Relaxed structures from a DFT study of these cases:
- a 2-atom Mo cluster on bare TiN(111), ending in Ti
- a single Mo adatom on bare TiN(111), ending in Ti
- a 3-atom Mo cluster on bare TiN(111), ending in Ti
- a 4-atom Mo cluster on bare TiN(111), ending in Ti
- a 5-atom Mo cluster on bare TiN(111), ending in Ti
- a 6-atom Mo cluster on bare TiN(111), ending in Ti

They can include metastable forms and reference structures, such as a clean host or a free molecule. Learned potentials proposed many of the starting structures, and made any amorphous part.

A slab (MoN36O12Ti48, net moment 3.6 μB), relaxed in PBEsol with the first 48 atoms held:
97
Lattice="10.3475 0 0 -5.1737 8.9612 0 0 0 26.7" pbc="T T F"
O 1.725 0 2
O 6.898 0 2
O -0.862 1.494 2
O 4.311 1.494 2
O 1.725 2.987 2
O 6.898 2.987 2
O -0.862 4.481 2
O 4.311 4.481 2
O -3.449 5.974 2
O 1.725 5.974 2
O -0.862 7.468 2
O 4.311 7.468 2
Ti 3.449 0 2.95
Ti 8.623 0 2.95
Ti 0.862 1.494 2.95
Ti 6.036 1.494 2.95
Ti -1.725 2.987 2.95
Ti 3.449 2.987 2.95
Ti 0.862 4.481 2.95
Ti 6.036 4.481 2.95
Ti -1.725 5.974 2.95
Ti 3.449 5.974 2.95
Ti -4.312 7.468 2.95
Ti 0.862 7.468 2.95
N 0 0 4.17
N 5.174 0 4.17
N 2.587 1.494 4.17
N 7.761 1.494 4.17
N 0 2.987 4.17
N 5.174 2.987 4.17
N -2.587 4.481 4.17
N 2.587 4.481 4.17
N 0 5.974 4.17
N 5.174 5.974 4.17
N -2.587 7.468 4.17
N 2.587 7.468 4.17
Ti 1.725 0 5.389
Ti 6.898 0 5.389
Ti -0.862 1.494 5.389
Ti 4.311 1.494 5.389
Ti 1.725 2.987 5.389
Ti 6.898 2.987 5.389
Ti -0.862 4.481 5.389
Ti 4.311 4.481 5.389
Ti -3.449 5.974 5.389
Ti 1.725 5.974 5.389
Ti -0.862 7.468 5.389
Ti 4.311 7.468 5.389
N 8.629 0.011 6.614
N 0.867 1.502 6.611
N 6.042 1.483 6.614
N 3.457 2.973 6.601
N 8.61 2.987 6.614
N 0.847 4.48 6.601
N 6.026 4.481 6.611
N -1.737 5.974 6.614
N 3.457 5.988 6.601
N -4.306 7.478 6.614
N 0.867 7.459 6.611
N -1.718 8.95 6.614
Ti 0.015 0.025 7.845
Ti 2.602 1.476 7.837
Ti -0.023 2.991 7.837
Ti 5.181 2.965 7.838
Ti 2.587 4.48 7.754
Ti 7.731 4.48 7.845
Ti -0.023 5.969 7.838
Ti 5.181 5.996 7.837
Ti 2.602 7.485 7.837
Ti 0.015 8.936 7.845
Ti 7.76 1.494 7.856
Ti -2.587 7.467 7.856
N 1.726 2.99 8.995
N 4.307 4.481 8.996
N 1.727 5.971 8.996
N 1.729 0.011 9.087
N -0.855 1.504 9.087
N 4.327 1.467 9.068
N 6.886 2.989 9.087
N -0.893 4.48 9.068
N 6.886 5.973 9.087
N -0.855 7.458 9.088
N 4.326 7.494 9.067
N 1.729 8.95 9.087
Ti 3.464 0.005 10.149
Ti 6.025 1.483 10.149
Ti -1.728 3.002 10.149
Ti 3.405 3.064 10.14
Ti 0.951 4.481 10.14
Ti 3.405 5.898 10.142
Ti -1.728 5.96 10.149
Ti 6.025 7.478 10.148
Ti 3.464 8.957 10.148
Ti 0.887 1.537 10.169
Ti 5.986 4.481 10.169
Ti 0.887 7.425 10.169
Mo 2.587 4.48 11.975

A slab (MoN36O12Ti48, net moment 6.7 μB), relaxed in r2SCAN+rVV10 with the first 48 atoms held:
97
Lattice="10.3475 0 0 -5.1737 8.9612 0 0 0 26.7" pbc="T T F"
O 1.725 0 2
O 6.898 0 2
O -0.862 1.494 2
O 4.311 1.494 2
O 1.725 2.987 2
O 6.898 2.987 2
O -0.862 4.481 2
O 4.311 4.481 2
O -3.449 5.974 2
O 1.725 5.974 2
O -0.862 7.468 2
O 4.311 7.468 2
Ti 3.449 0 2.95
Ti 8.623 0 2.95
Ti 0.862 1.494 2.95
Ti 6.036 1.494 2.95
Ti -1.725 2.987 2.95
Ti 3.449 2.987 2.95
Ti 0.862 4.481 2.95
Ti 6.036 4.481 2.95
Ti -1.725 5.974 2.95
Ti 3.449 5.974 2.95
Ti -4.312 7.468 2.95
Ti 0.862 7.468 2.95
N 0 0 4.17
N 5.174 0 4.17
N 2.587 1.494 4.17
N 7.761 1.494 4.17
N 0 2.987 4.17
N 5.174 2.987 4.17
N -2.587 4.481 4.17
N 2.587 4.481 4.17
N 0 5.974 4.17
N 5.174 5.974 4.17
N -2.587 7.468 4.17
N 2.587 7.468 4.17
Ti 1.725 0 5.389
Ti 6.898 0 5.389
Ti -0.862 1.494 5.389
Ti 4.311 1.494 5.389
Ti 1.725 2.987 5.389
Ti 6.898 2.987 5.389
Ti -0.862 4.481 5.389
Ti 4.311 4.481 5.389
Ti -3.449 5.974 5.389
Ti 1.725 5.974 5.389
Ti -0.862 7.468 5.389
Ti 4.311 7.468 5.389
N 8.628 0.01 6.631
N 0.867 1.502 6.626
N 6.042 1.484 6.631
N 3.456 2.976 6.616
N 8.612 2.987 6.631
N 0.849 4.481 6.616
N 6.026 4.481 6.626
N -1.736 5.975 6.631
N 3.456 5.986 6.616
N -4.305 7.477 6.631
N 0.867 7.459 6.626
N -1.72 8.951 6.631
Ti 2.587 4.481 7.778
Ti 0.013 0.023 7.869
Ti 2.601 1.479 7.866
Ti 7.761 1.494 7.891
Ti -0.02 2.992 7.866
Ti 5.18 2.967 7.866
Ti 7.734 4.481 7.869
Ti -0.021 5.969 7.866
Ti 5.18 5.995 7.866
Ti -2.587 7.468 7.891
Ti 2.602 7.483 7.866
Ti 0.013 8.938 7.869
N 1.727 2.992 9.03
N 4.306 4.48 9.029
N 1.727 5.97 9.029
N 1.726 0.008 9.105
N -0.856 1.499 9.105
N 4.326 1.468 9.077
N 6.891 2.99 9.105
N -0.892 4.481 9.077
N 6.891 5.972 9.105
N -0.856 7.462 9.105
N 4.326 7.494 9.077
N 1.726 8.954 9.105
Ti 3.463 0.015 10.216
Ti 0.885 1.532 10.235
Ti 6.016 1.489 10.216
Ti -1.719 3.007 10.216
Ti 3.408 3.058 10.2
Ti 0.944 4.481 10.2
Ti 5.992 4.481 10.234
Ti 3.408 5.904 10.199
Ti -1.719 5.955 10.216
Ti 0.884 7.43 10.234
Ti 6.016 7.472 10.216
Ti 3.463 8.947 10.216
Mo 2.587 4.482 12.055

A slab (MoN36O12Ti48, net moment 5.1 μB), relaxed in RPBE with the first 48 atoms held:
97
Lattice="10.3475 0 0 -5.1737 8.9612 0 0 0 26.7" pbc="T T F"
O 1.725 0 2
O 6.898 0 2
O -0.862 1.494 2
O 4.311 1.494 2
O 1.725 2.987 2
O 6.898 2.987 2
O -0.862 4.481 2
O 4.311 4.481 2
O -3.449 5.974 2
O 1.725 5.974 2
O -0.862 7.468 2
O 4.311 7.468 2
Ti 3.449 0 2.95
Ti 8.623 0 2.95
Ti 0.862 1.494 2.95
Ti 6.036 1.494 2.95
Ti -1.725 2.987 2.95
Ti 3.449 2.987 2.95
Ti 0.862 4.481 2.95
Ti 6.036 4.481 2.95
Ti -1.725 5.974 2.95
Ti 3.449 5.974 2.95
Ti -4.312 7.468 2.95
Ti 0.862 7.468 2.95
N 0 0 4.17
N 5.174 0 4.17
N 2.587 1.494 4.17
N 7.761 1.494 4.17
N 0 2.987 4.17
N 5.174 2.987 4.17
N -2.587 4.481 4.17
N 2.587 4.481 4.17
N 0 5.974 4.17
N 5.174 5.974 4.17
N -2.587 7.468 4.17
N 2.587 7.468 4.17
Ti 1.725 0 5.389
Ti 6.898 0 5.389
Ti -0.862 1.494 5.389
Ti 4.311 1.494 5.389
Ti 1.725 2.987 5.389
Ti 6.898 2.987 5.389
Ti -0.862 4.481 5.389
Ti 4.311 4.481 5.389
Ti -3.449 5.974 5.389
Ti 1.725 5.974 5.389
Ti -0.862 7.468 5.389
Ti 4.311 7.468 5.389
N 3.456 2.976 6.65
N 0.849 4.481 6.65
N 3.456 5.986 6.649
N 8.629 0.01 6.663
N 0.867 1.501 6.66
N 6.041 1.484 6.663
N 8.612 2.987 6.663
N 6.027 4.481 6.66
N -1.736 5.974 6.663
N -4.306 7.478 6.663
N 0.867 7.46 6.66
N -1.719 8.952 6.663
Ti 2.587 4.481 7.84
Ti 0.013 0.022 7.926
Ti 2.601 1.477 7.919
Ti 7.761 1.494 7.941
Ti -0.021 2.992 7.919
Ti 5.181 2.966 7.918
Ti 7.735 4.481 7.926
Ti -0.022 5.97 7.918
Ti 5.181 5.995 7.918
Ti -2.587 7.468 7.941
Ti 2.601 7.484 7.918
Ti 0.013 8.939 7.926
N 1.726 2.99 9.107
N 4.308 4.481 9.106
N 1.726 5.971 9.106
N 1.729 0.009 9.187
N -0.856 1.502 9.187
N 4.326 1.468 9.164
N 6.888 2.988 9.187
N -0.891 4.481 9.163
N 6.889 5.973 9.187
N -0.856 7.46 9.187
N 4.326 7.493 9.163
N 1.729 8.952 9.187
Ti 3.464 0.007 10.305
Ti 0.884 1.531 10.326
Ti 6.023 1.484 10.305
Ti -1.726 3.004 10.305
Ti 3.411 3.053 10.293
Ti 0.938 4.481 10.293
Ti 5.993 4.481 10.326
Ti 3.411 5.909 10.293
Ti -1.726 5.958 10.305
Ti 0.884 7.43 10.326
Ti 6.022 7.477 10.305
Ti 3.464 8.954 10.305
Mo 2.587 4.482 12.183

A slab (Mo2N36O12Ti48), relaxed in PBEsol with the first 48 atoms held:
98
Lattice="10.3475 0 0 -5.1737 8.9612 0 0 0 26.7" pbc="T T F"
O 1.725 0 2
O 6.898 0 2
O -0.862 1.494 2
O 4.311 1.494 2
O 1.725 2.987 2
O 6.898 2.987 2
O -0.862 4.481 2
O 4.311 4.481 2
O -3.449 5.974 2
O 1.725 5.974 2
O -0.862 7.468 2
O 4.311 7.468 2
Ti 3.449 0 2.95
Ti 8.623 0 2.95
Ti 0.862 1.494 2.95
Ti 6.036 1.494 2.95
Ti -1.725 2.987 2.95
Ti 3.449 2.987 2.95
Ti 0.862 4.481 2.95
Ti 6.036 4.481 2.95
Ti -1.725 5.974 2.95
Ti 3.449 5.974 2.95
Ti -4.312 7.468 2.95
Ti 0.862 7.468 2.95
N 0 0 4.17
N 5.174 0 4.17
N 2.587 1.494 4.17
N 7.761 1.494 4.17
N 0 2.987 4.17
N 5.174 2.987 4.17
N -2.587 4.481 4.17
N 2.587 4.481 4.17
N 0 5.974 4.17
N 5.174 5.974 4.17
N -2.587 7.468 4.17
N 2.587 7.468 4.17
Ti 1.725 0 5.389
Ti 6.898 0 5.389
Ti -0.862 1.494 5.389
Ti 4.311 1.494 5.389
Ti 1.725 2.987 5.389
Ti 6.898 2.987 5.389
Ti -0.862 4.481 5.389
Ti 4.311 4.481 5.389
Ti -3.449 5.974 5.389
Ti 1.725 5.974 5.389
Ti -0.862 7.468 5.389
Ti 4.311 7.468 5.389
N 3.437 0.001 6.615
N 8.633 0.008 6.6
N 0.861 1.503 6.616
N 6.036 1.495 6.602
N -1.715 3.002 6.614
N 3.451 2.98 6.614
N 0.865 4.487 6.617
N 6.045 4.478 6.613
N -1.729 5.981 6.616
N 3.457 5.965 6.606
N -4.313 7.469 6.615
N 0.855 7.467 6.605
Ti 0 0.01 7.845
Ti 7.777 1.514 7.822
Ti 5.18 2.979 7.837
Ti 2.597 4.465 7.838
Ti -0.009 5.983 7.847
Ti 5.179 5.958 7.845
Ti 2.593 7.463 7.788
Ti -0.025 8.957 7.819
Ti 2.576 1.489 7.853
Ti 0.004 3.006 7.86
Ti -2.576 4.49 7.855
Ti -2.604 7.472 7.853
N 6.91 0.001 8.959
N 1.725 5.982 9.025
N 4.323 7.461 9.03
N 1.719 0.003 9.092
N -0.859 1.51 9.069
N 4.292 1.491 9.067
N 1.723 2.995 9.085
N 6.912 3 9.067
N -0.855 4.489 9.097
N 4.324 4.466 9.068
N -3.452 5.978 9.086
N -0.876 7.473 9.079
Ti 6.066 1.444 10.107
Ti 3.452 2.998 10.144
Ti 6.039 4.479 10.147
Ti 3.423 6.029 10.127
Ti 3.416 8.937 10.148
Ti 3.474 0.006 10.163
Ti 0.854 1.504 10.157
Ti 8.61 2.967 10.174
Ti 0.883 4.523 10.171
Ti -1.718 5.987 10.158
Ti 0.93 7.514 10.172
Ti 6.014 7.47 10.167
Mo 7.003 0.384 12.221
Mo 2.454 7.313 12.221

A slab (Mo2N36O12Ti48, net moment 2.3 μB), relaxed in PBEsol with the first 48 atoms held:
98
Lattice="10.3475 0 0 -5.1737 8.9612 0 0 0 26.7" pbc="T T F"
O 1.725 0 2
O 6.898 0 2
O -0.862 1.494 2
O 4.311 1.494 2
O 1.725 2.987 2
O 6.898 2.987 2
O -0.862 4.481 2
O 4.311 4.481 2
O -3.449 5.974 2
O 1.725 5.974 2
O -0.862 7.468 2
O 4.311 7.468 2
Ti 3.449 0 2.95
Ti 8.623 0 2.95
Ti 0.862 1.494 2.95
Ti 6.036 1.494 2.95
Ti -1.725 2.987 2.95
Ti 3.449 2.987 2.95
Ti 0.862 4.481 2.95
Ti 6.036 4.481 2.95
Ti -1.725 5.974 2.95
Ti 3.449 5.974 2.95
Ti -4.312 7.468 2.95
Ti 0.862 7.468 2.95
N 0 0 4.17
N 5.174 0 4.17
N 2.587 1.494 4.17
N 7.761 1.494 4.17
N 0 2.987 4.17
N 5.174 2.987 4.17
N -2.587 4.481 4.17
N 2.587 4.481 4.17
N 0 5.974 4.17
N 5.174 5.974 4.17
N -2.587 7.468 4.17
N 2.587 7.468 4.17
Ti 1.725 0 5.389
Ti 6.898 0 5.389
Ti -0.862 1.494 5.389
Ti 4.311 1.494 5.389
Ti 1.725 2.987 5.389
Ti 6.898 2.987 5.389
Ti -0.862 4.481 5.389
Ti 4.311 4.481 5.389
Ti -3.449 5.974 5.389
Ti 1.725 5.974 5.389
Ti -0.862 7.468 5.389
Ti 4.311 7.468 5.389
N 8.618 0.006 6.617
N 0.851 1.49 6.601
N 6.031 1.494 6.616
N 3.457 2.994 6.604
N 8.607 2.986 6.614
N 0.864 4.481 6.602
N 6.036 4.489 6.617
N -1.724 5.964 6.614
N 3.457 5.986 6.616
N -4.309 7.47 6.616
N 0.871 7.462 6.615
N -1.717 8.951 6.605
Ti 10.341 0.007 7.85
Ti 2.586 1.488 7.784
Ti -0.024 2.985 7.822
Ti 5.174 3 7.845
Ti 2.604 4.5 7.821
Ti 0.007 5.965 7.839
Ti -2.574 7.455 7.845
Ti 0.011 8.945 7.84
Ti 7.741 1.501 7.858
Ti 7.751 4.476 7.858
Ti 5.182 5.992 7.855
Ti 2.597 7.473 7.857
N 4.309 1.499 9.021
N 1.722 2.981 8.959
N -3.444 8.945 9.025
N 6.895 0.005 9.087
N 9.471 1.498 9.069
N 6.891 2.986 9.098
N -0.875 4.476 9.071
N 4.319 4.496 9.079
N -3.447 5.979 9.087
N 1.74 5.989 9.07
N -0.851 7.449 9.067
N 4.316 7.475 9.093
Ti 3.419 0.055 10.121
Ti 0.897 4.43 10.111
Ti 0.857 7.471 10.149
Ti 8.623 0.014 10.16
Ti 0.91 1.514 10.15
Ti 5.996 1.498 10.175
Ti 3.385 2.949 10.168
Ti -1.694 2.986 10.175
Ti 6.027 4.481 10.16
Ti -1.718 5.974 10.151
Ti 3.441 5.958 10.165
Ti -4.295 7.489 10.17
Mo 2.839 1.51 12.216
Mo 1.335 3.013 12.224

A slab (Mo2N36O12Ti48, net moment 1.8 μB), relaxed in PBEsol with the first 48 atoms held:
98
Lattice="10.3475 0 0 -5.1737 8.9612 0 0 0 26.7" pbc="T T F"
O 1.725 0 2
O 6.898 0 2
O -0.862 1.494 2
O 4.311 1.494 2
O 1.725 2.987 2
O 6.898 2.987 2
O -0.862 4.481 2
O 4.311 4.481 2
O -3.449 5.974 2
O 1.725 5.974 2
O -0.862 7.468 2
O 4.311 7.468 2
Ti 3.449 0 2.95
Ti 8.623 0 2.95
Ti 0.862 1.494 2.95
Ti 6.036 1.494 2.95
Ti -1.725 2.987 2.95
Ti 3.449 2.987 2.95
Ti 0.862 4.481 2.95
Ti 6.036 4.481 2.95
Ti -1.725 5.974 2.95
Ti 3.449 5.974 2.95
Ti -4.312 7.468 2.95
Ti 0.862 7.468 2.95
N 0 0 4.17
N 5.174 0 4.17
N 2.587 1.494 4.17
N 7.761 1.494 4.17
N 0 2.987 4.17
N 5.174 2.987 4.17
N -2.587 4.481 4.17
N 2.587 4.481 4.17
N 0 5.974 4.17
N 5.174 5.974 4.17
N -2.587 7.468 4.17
N 2.587 7.468 4.17
Ti 1.725 0 5.389
Ti 6.898 0 5.389
Ti -0.862 1.494 5.389
Ti 4.311 1.494 5.389
Ti 1.725 2.987 5.389
Ti 6.898 2.987 5.389
Ti -0.862 4.481 5.389
Ti 4.311 4.481 5.389
Ti -3.449 5.974 5.389
Ti 1.725 5.974 5.389
Ti -0.862 7.468 5.389
Ti 4.311 7.468 5.389
N 3.458 0.007 6.603
N 8.609 0 6.616
N 0.862 1.494 6.605
N 6.032 1.502 6.617
N 3.456 2.999 6.616
N 8.623 2.979 6.615
N 0.869 4.476 6.615
N 6.037 4.483 6.617
N -1.718 5.963 6.606
N 3.444 5.981 6.617
N 0.859 7.468 6.617
N 6.026 7.464 6.603
Ti 5.174 0.011 7.843
Ti 2.603 1.51 7.82
Ti 0.005 2.978 7.841
Ti -2.578 4.466 7.84
Ti 0.006 5.959 7.84
Ti 5.164 5.979 7.844
Ti -2.582 7.46 7.788
Ti 5.15 8.955 7.819
Ti 7.747 1.488 7.853
Ti 5.176 3.003 7.859
Ti 2.598 4.49 7.853
Ti 2.571 7.473 7.859
N -3.449 5.972 9.037
N -0.86 7.465 9.038
N -3.443 8.951 8.964
N 6.893 0 9.095
N 4.314 1.507 9.075
N 9.462 1.49 9.064
N 1.738 3.004 9.065
N 6.896 2.991 9.086
N -0.854 4.465 9.067
N 4.315 4.486 9.094
N 1.722 5.978 9.086
N 4.298 7.472 9.076
Ti 0.892 1.44 10.111
Ti -1.723 2.994 10.149
Ti 0.856 4.482 10.148
Ti -1.751 6.02 10.132
Ti 8.654 0.006 10.169
Ti 6.027 1.494 10.16
Ti 3.429 2.963 10.169
Ti 6.047 4.506 10.17
Ti 3.453 5.982 10.161
Ti -4.257 7.494 10.163
Ti 0.834 7.471 10.17
Ti -1.773 8.928 10.162
Mo 1.554 0.327 12.246
Mo -2.592 7.445 12.221

A slab (Mo2N36O12Ti48, net moment 5.2 μB), relaxed in r2SCAN+rVV10 with the first 48 atoms held:
98
Lattice="10.3475 0 0 -5.1737 8.9612 0 0 0 26.7" pbc="T T F"
O 1.725 0 2
O 6.898 0 2
O -0.862 1.494 2
O 4.311 1.494 2
O 1.725 2.987 2
O 6.898 2.987 2
O -0.862 4.481 2
O 4.311 4.481 2
O -3.449 5.974 2
O 1.725 5.974 2
O -0.862 7.468 2
O 4.311 7.468 2
Ti 3.449 0 2.95
Ti 8.623 0 2.95
Ti 0.862 1.494 2.95
Ti 6.036 1.494 2.95
Ti -1.725 2.987 2.95
Ti 3.449 2.987 2.95
Ti 0.862 4.481 2.95
Ti 6.036 4.481 2.95
Ti -1.725 5.974 2.95
Ti 3.449 5.974 2.95
Ti -4.312 7.468 2.95
Ti 0.862 7.468 2.95
N 0 0 4.17
N 5.174 0 4.17
N 2.587 1.494 4.17
N 7.761 1.494 4.17
N 0 2.987 4.17
N 5.174 2.987 4.17
N -2.587 4.481 4.17
N 2.587 4.481 4.17
N 0 5.974 4.17
N 5.174 5.974 4.17
N -2.587 7.468 4.17
N 2.587 7.468 4.17
Ti 1.725 0 5.389
Ti 6.898 0 5.389
Ti -0.862 1.494 5.389
Ti 4.311 1.494 5.389
Ti 1.725 2.987 5.389
Ti 6.898 2.987 5.389
Ti -0.862 4.481 5.389
Ti 4.311 4.481 5.389
Ti -3.449 5.974 5.389
Ti 1.725 5.974 5.389
Ti -0.862 7.468 5.389
Ti 4.311 7.468 5.389
N 8.619 0.003 6.632
N 0.852 1.49 6.615
N 6.03 1.493 6.631
N 3.456 2.994 6.618
N 8.609 2.988 6.629
N 0.864 4.48 6.618
N 6.038 4.487 6.633
N -1.724 5.965 6.63
N 3.456 5.985 6.63
N -4.308 7.471 6.631
N 0.871 7.463 6.631
N -1.719 8.953 6.62
Ti 2.587 1.488 7.809
Ti -0.024 2.985 7.847
Ti 2.603 4.5 7.846
Ti -0.004 0.007 7.877
Ti 7.744 1.501 7.881
Ti 5.173 2.997 7.871
Ti 7.755 4.476 7.888
Ti 0.007 5.964 7.867
Ti 5.181 5.992 7.877
Ti -2.576 7.456 7.87
Ti 2.595 7.47 7.886
Ti 0.01 8.947 7.865
N 4.31 1.498 9.05
N 1.722 2.982 8.989
N 6.896 0.004 9.105
N 9.473 1.499 9.084
N 6.892 2.985 9.114
N -0.874 4.475 9.095
N 4.318 4.495 9.091
N -3.449 5.976 9.107
N 1.74 5.988 9.091
N -0.852 7.452 9.078
N 4.314 7.471 9.111
N -3.442 8.945 9.052
Ti 8.627 0.021 10.224
Ti 3.418 0.052 10.177
Ti 0.904 1.511 10.211
Ti 6.001 1.501 10.236
Ti -1.698 2.978 10.233
Ti 3.39 2.954 10.229
Ti 0.897 4.434 10.165
Ti 6.018 4.477 10.223
Ti -1.714 5.983 10.22
Ti 3.447 5.955 10.224
Ti -4.296 7.489 10.233
Ti 0.848 7.471 10.216
Mo 2.852 1.513 12.281
Mo 1.317 2.99 12.286

A slab (Mo2N36O12Ti48, net moment 4 μB), relaxed in RPBE with the first 48 atoms held:
98
Lattice="10.3475 0 0 -5.1737 8.9612 0 0 0 26.7" pbc="T T F"
O 1.725 0 2
O 6.898 0 2
O -0.862 1.494 2
O 4.311 1.494 2
O 1.725 2.987 2
O 6.898 2.987 2
O -0.862 4.481 2
O 4.311 4.481 2
O -3.449 5.974 2
O 1.725 5.974 2
O -0.862 7.468 2
O 4.311 7.468 2
Ti 3.449 0 2.95
Ti 8.623 0 2.95
Ti 0.862 1.494 2.95
Ti 6.036 1.494 2.95
Ti -1.725 2.987 2.95
Ti 3.449 2.987 2.95
Ti 0.862 4.481 2.95
Ti 6.036 4.481 2.95
Ti -1.725 5.974 2.95
Ti 3.449 5.974 2.95
Ti -4.312 7.468 2.95
Ti 0.862 7.468 2.95
N 0 0 4.17
N 5.174 0 4.17
N 2.587 1.494 4.17
N 7.761 1.494 4.17
N 0 2.987 4.17
N 5.174 2.987 4.17
N -2.587 4.481 4.17
N 2.587 4.481 4.17
N 0 5.974 4.17
N 5.174 5.974 4.17
N -2.587 7.468 4.17
N 2.587 7.468 4.17
Ti 1.725 0 5.389
Ti 6.898 0 5.389
Ti -0.862 1.494 5.389
Ti 4.311 1.494 5.389
Ti 1.725 2.987 5.389
Ti 6.898 2.987 5.389
Ti -0.862 4.481 5.389
Ti 4.311 4.481 5.389
Ti -3.449 5.974 5.389
Ti 1.725 5.974 5.389
Ti -0.862 7.468 5.389
Ti 4.311 7.468 5.389
N 0.853 1.49 6.649
N 8.619 0.005 6.666
N 6.032 1.494 6.664
N 3.456 2.993 6.652
N 8.61 2.986 6.662
N 0.864 4.481 6.65
N 6.036 4.488 6.665
N -1.725 5.966 6.662
N 3.456 5.985 6.663
N -4.309 7.47 6.664
N 0.87 7.464 6.663
N -1.719 8.953 6.654
Ti -0.004 0.008 7.93
Ti 2.587 1.488 7.867
Ti 7.745 1.5 7.937
Ti -0.024 2.984 7.903
Ti 5.174 2.997 7.925
Ti 2.603 4.499 7.901
Ti 7.753 4.475 7.939
Ti 0.005 5.966 7.917
Ti 5.181 5.991 7.935
Ti -2.577 7.455 7.923
Ti 2.596 7.471 7.938
Ti 0.011 8.947 7.918
N 4.31 1.498 9.129
N 1.722 2.981 9.071
N -3.444 8.946 9.132
N 6.896 0.004 9.186
N 9.473 1.498 9.17
N 6.892 2.985 9.195
N -0.875 4.477 9.17
N 4.319 4.494 9.177
N -3.448 5.977 9.187
N 1.739 5.989 9.167
N -0.851 7.45 9.16
N 4.315 7.473 9.192
Ti 3.423 0.046 10.269
Ti 8.625 0.014 10.313
Ti 0.905 1.512 10.31
Ti 6.002 1.499 10.327
Ti -1.7 2.986 10.326
Ti 3.391 2.955 10.324
Ti 0.895 4.44 10.257
Ti 6.025 4.479 10.312
Ti -1.717 5.978 10.306
Ti 3.44 5.957 10.318
Ti -4.297 7.489 10.325
Ti 0.854 7.47 10.303
Mo 2.852 1.508 12.424
Mo 1.332 3.026 12.428

A slab (Mo3N36O12Ti48), relaxed in PBEsol with the first 48 atoms held:
99
Lattice="10.3475 0 0 -5.1737 8.9612 0 0 0 26.7" pbc="T T F"
O 1.725 0 2
O 6.898 0 2
O -0.862 1.494 2
O 4.311 1.494 2
O 1.725 2.987 2
O 6.898 2.987 2
O -0.862 4.481 2
O 4.311 4.481 2
O -3.449 5.974 2
O 1.725 5.974 2
O -0.862 7.468 2
O 4.311 7.468 2
Ti 3.449 0 2.95
Ti 8.623 0 2.95
Ti 0.862 1.494 2.95
Ti 6.036 1.494 2.95
Ti -1.725 2.987 2.95
Ti 3.449 2.987 2.95
Ti 0.862 4.481 2.95
Ti 6.036 4.481 2.95
Ti -1.725 5.974 2.95
Ti 3.449 5.974 2.95
Ti -4.312 7.468 2.95
Ti 0.862 7.468 2.95
N 0 0 4.17
N 5.174 0 4.17
N 2.587 1.494 4.17
N 7.761 1.494 4.17
N 0 2.987 4.17
N 5.174 2.987 4.17
N -2.587 4.481 4.17
N 2.587 4.481 4.17
N 0 5.974 4.17
N 5.174 5.974 4.17
N -2.587 7.468 4.17
N 2.587 7.468 4.17
Ti 1.725 0 5.389
Ti 6.898 0 5.389
Ti -0.862 1.494 5.389
Ti 4.311 1.494 5.389
Ti 1.725 2.987 5.389
Ti 6.898 2.987 5.389
Ti -0.862 4.481 5.389
Ti 4.311 4.481 5.389
Ti -3.449 5.974 5.389
Ti 1.725 5.974 5.389
Ti -0.862 7.468 5.389
Ti 4.311 7.468 5.389
N 3.459 0.002 6.618
N 8.631 0.005 6.616
N 0.874 1.481 6.613
N 6.034 1.503 6.618
N 3.446 2.983 6.617
N 8.62 2.983 6.601
N 0.871 4.482 6.6
N 6.019 4.483 6.612
N -1.727 5.983 6.6
N 3.445 5.982 6.617
N 0.871 7.485 6.612
N 6.036 7.463 6.616
Ti 7.757 1.495 7.841
Ti 0.008 2.969 7.797
Ti 2.59 4.478 7.839
Ti 7.74 4.486 7.797
Ti 0.013 5.99 7.798
Ti -2.584 7.471 7.839
Ti 5.186 0.02 7.856
Ti 2.596 1.475 7.858
Ti 5.153 2.99 7.857
Ti 5.153 5.974 7.854
Ti 2.595 7.489 7.853
Ti -5.159 8.946 7.852
N -0.844 1.475 9.042
N 1.729 2.976 9.038
N 6.886 2.995 9.038
N -0.861 4.484 8.973
N 1.736 6.004 9.043
N 6.873 5.974 9.042
N -0.848 7.479 9.039
N 6.905 0.013 9.103
N 4.313 1.497 9.111
N 4.302 4.484 9.104
N 4.314 7.471 9.099
N -3.442 8.955 9.104
Ti -1.702 3.022 10.127
Ti 0.831 4.488 10.126
Ti -1.706 5.95 10.128
Ti 8.634 0.025 10.163
Ti 6.058 1.527 10.178
Ti 0.833 1.562 10.17
Ti 3.417 2.998 10.179
Ti 6.109 4.486 10.169
Ti 3.432 5.977 10.165
Ti 0.831 7.416 10.169
Ti -4.293 7.457 10.164
Ti -1.707 8.936 10.178
Mo 0.072 3.435 12.272
Mo -2.225 4.206 12.275
Mo -0.415 5.804 12.274
